Relaxed structures: CsH2N

Films of CsH2N were cut with (010) or (110) faces. Each has the bulk's composition, and bare surfaces. Indices refer to the conventional cell of the ordered crystal (P21/m). The in-plane lattice was held at the bulk's, and all atoms relaxed.

CsH2N (P21/m), relaxed in HSE06 (VASP):
{"group": "P2_1/m", "cell": {"a": 5.214, "b": 4.329, "c": 6.762, "beta": 100.65}, "sites": [["Cs", "2e", 0.1871, 0.75, 0.2945], ["H", "4f", 0.3431, 0.5671, 0.8532], ["N", "2e", 0.2623, 0.75, 0.7676]]}

CsH2N (P21/m), relaxed in PBEsol (VASP):
{"group": "P2_1/m", "cell": {"a": 5.05, "b": 4.162, "c": 6.619, "beta": 101.32}, "sites": [["Cs", "2e", 0.1929, 0.75, 0.2995], ["H", "4f", 0.3518, 0.5579, 0.8722], ["N", "2e", 0.2888, 0.75, 0.7749]]}

The (010) surface of CsH2N (P21/m), 10.4 Å film, relaxed in HSE06 (VASP):
20
Lattice="6.704 -0.0376 0 -1.0248 5.1422 0 0 0 22.913" pbc="T T F"
H 4.951 1.83 6.262
Cs 1.919 1.068 7.155
N 4.822 1.507 7.224
H 5.621 1.923 7.705
H 0.198 3.495 8.226
N 0.884 3.725 8.949
Cs 4 4.23 9.064
H 0.563 3.124 9.715
H 5.197 1.685 10.662
Cs 1.763 0.585 11.456
N 5.054 1.055 11.456
H 5.197 1.685 12.251
H 0.563 3.124 13.198
Cs 4 4.23 13.849
N 0.884 3.725 13.964
H 0.198 3.495 14.687
H 5.621 1.923 15.207
N 4.822 1.507 15.689
Cs 1.919 1.068 15.758
H 4.951 1.83 16.651

The (010) surface of CsH2N (P21/m), 10.4 Å film, relaxed in PBEsol (VASP):
20
Lattice="6.6166 -0.0163 0 -0.9948 4.9573 0 0 0 22.913" pbc="T T F"
H 4.892 1.935 6.484
Cs 1.898 0.976 7.276
N 4.775 1.455 7.393
H 5.596 1.792 7.926
H 0.14 3.291 8.353
N 0.845 3.508 9.081
Cs 3.931 4.08 9.212
H 0.464 2.958 9.874
H 5.259 1.782 10.651
Cs 1.774 0.642 11.456
N 5.085 1.155 11.456
H 5.259 1.782 12.262
H 0.464 2.958 13.039
Cs 3.931 4.08 13.701
N 0.845 3.508 13.832
H 0.14 3.291 14.56
H 5.596 1.792 14.986
N 4.775 1.455 15.52
Cs 1.898 0.976 15.637
H 4.892 1.935 16.429

The (010) surface of CsH2N (P21/m), 10.4 Å film, relaxed in r2SCAN (VASP):
20
Lattice="6.7198 0.064 0 -0.9499 5.0236 0 0 0 22.913" pbc="T T F"
H 4.989 2.04 6.525
Cs 1.912 1.005 7.256
N 4.87 1.471 7.372
H 5.65 1.794 7.956
H 0.224 3.316 8.43
N 0.911 3.569 9.151
Cs 4.043 4.139 9.247
H 0.452 3.176 9.982
H 5.458 1.829 10.658
Cs 1.864 0.865 11.456
N 5.107 1.287 11.456
H 5.458 1.829 12.255
H 0.452 3.176 12.931
Cs 4.043 4.139 13.666
N 0.911 3.569 13.762
H 0.224 3.316 14.483
H 5.65 1.794 14.957
N 4.87 1.471 15.541
Cs 1.912 1.005 15.657
H 4.989 2.04 16.388

The (110) surface of CsH2N (P21/m), 9.6 Å film, relaxed in HSE06 (VASP):
24
Lattice="6.7045 -0.0286 0 -1.0248 6.736 0 0 0 21.2331" pbc="T T F"
H 4.859 4.227 6.301
H 1.88 0.483 6.685
Cs 5.024 1.107 7.283
N 4.922 4.236 7.324
H 5.541 5.035 7.482
N 2.147 0.661 7.658
Cs 1.749 4.009 7.67
H 1.256 0.562 8.149
H 6.546 0.188 9.697
N 5.902 0.565 10.396
Cs 4.853 4.085 10.447
H 1.282 2.955 10.538
H 6.399 1.408 10.695
Cs 2.828 0.279 10.786
N 1.779 3.798 10.837
H 1.135 4.175 11.536
H -0.279 3.83 13.084
Cs 5.932 0.354 13.563
N 5.534 3.702 13.575
H 1.115 6.064 13.751
N 2.759 0.127 13.909
Cs 2.657 3.256 13.95
H 5.801 3.88 14.548
H 2.822 0.136 14.932

The (110) surface of CsH2N (P21/m), 9.6 Å film, relaxed in PBEsol (VASP):
24
Lattice="6.6166 -0.0125 0 -0.9948 6.4745 0 0 0 21.2331" pbc="T T F"
H 4.828 4.223 6.311
H 1.648 0.5 6.883
N 4.847 4.222 7.348
Cs 4.898 1.089 7.364
H 5.545 4.965 7.54
Cs 1.738 3.938 7.716
N 2.017 0.637 7.841
H 1.154 0.807 8.387
H 6.489 0.223 9.728
N 5.819 0.664 10.382
H 1.194 2.792 10.446
Cs 4.791 3.916 10.392
Cs 2.8 0.297 10.841
H -0.219 1.434 10.787
N 1.773 3.549 10.851
H 1.102 3.99 11.505
H -0.18 3.418 12.846
N 5.574 3.575 13.392
Cs 5.853 0.274 13.517
H 1.051 5.722 13.693
Cs 2.694 3.123 13.869
N 1.749 6.465 13.885
H 5.944 3.713 14.35
H 1.768 6.465 14.922

The (110) surface of CsH2N (P21/m), 9.6 Å film, relaxed in r2SCAN (VASP):
24
Lattice="6.7199 0.049 0 -0.9499 6.5609 0 0 0 21.2331" pbc="T T F"
H 5.008 4.34 6.323
H 1.798 0.564 6.757
Cs 5.05 1.146 7.29
N 5.004 4.314 7.351
H 5.67 5.063 7.572
N 2.125 0.715 7.721
Cs 1.821 4.016 7.674
H 1.241 0.775 8.238
H 6.596 0.241 9.716
N 5.945 0.672 10.381
Cs 4.902 3.986 10.441
H 1.23 2.908 10.48
Cs 2.847 0.36 10.792
H -0.201 1.389 10.753
N 1.804 3.673 10.852
H 1.153 4.105 11.517
H -0.212 3.521 12.995
N 5.624 3.631 13.512
Cs 5.928 0.329 13.559
H 1.129 5.844 13.661
N 2.746 0.032 13.882
Cs 2.699 3.199 13.943
H 5.951 3.782 14.476
H 1.792 6.566 14.91
